Relaxed structures: Sc2MnRh3

In Sc2MnRh3, every Rh atom was replaced by Co, Ru or Ir. Each began in the structure of Sc2MnRh3, and the atoms and the lattice relaxed within its symmetry.

Sc2MnRu3 (P-3m1), spin-polarized, relaxed in PBEsol (VASP):
{"group": "P-3m1", "cell": {"a": 4.357, "c": 5.375}, "sites": [["Mn", "1a", 0, 0, 0], ["Ru", "1b", 0, 0, 0.5], ["Ru", "2d", "1/3", "2/3", 0.8491], ["Sc", "2d", "1/3", "2/3", 0.3314]]}

Sc2MnIr3 (P-3m1), spin-polarized, relaxed in PBEsol (VASP):
{"group": "P-3m1", "cell": {"a": 4.431, "c": 5.41}, "sites": [["Ir", "1b", 0, 0, 0.5], ["Ir", "2d", "1/3", "2/3", 0.8362], ["Mn", "1a", 0, 0, 0], ["Sc", "2d", "1/3", "2/3", 0.3265]]}

Sc2MnCo3 (P-3m1), held on the lattice of Sc2MnRh3, spin-polarized, relaxed in r2SCAN (VASP):
{"group": "P-3m1", "cell": {"a": 4.471, "c": 5.45}, "sites": [["Co", "1b", 0, 0, 0.5], ["Co", "2d", "1/3", "2/3", 0.8396], ["Mn", "1a", 0, 0, 0], ["Sc", "2d", "1/3", "2/3", 0.3173]]}

Sc2MnCo3 (P-3m1), held on the lattice of Sc2MnRh3, spin-polarized, relaxed in PBEsol (VASP):
{"group": "P-3m1", "cell": {"a": 4.42, "c": 5.398}, "sites": [["Co", "1b", 0, 0, 0.5], ["Co", "2d", "1/3", "2/3", 0.8422], ["Mn", "1a", 0, 0, 0], ["Sc", "2d", "1/3", "2/3", 0.3169]]}
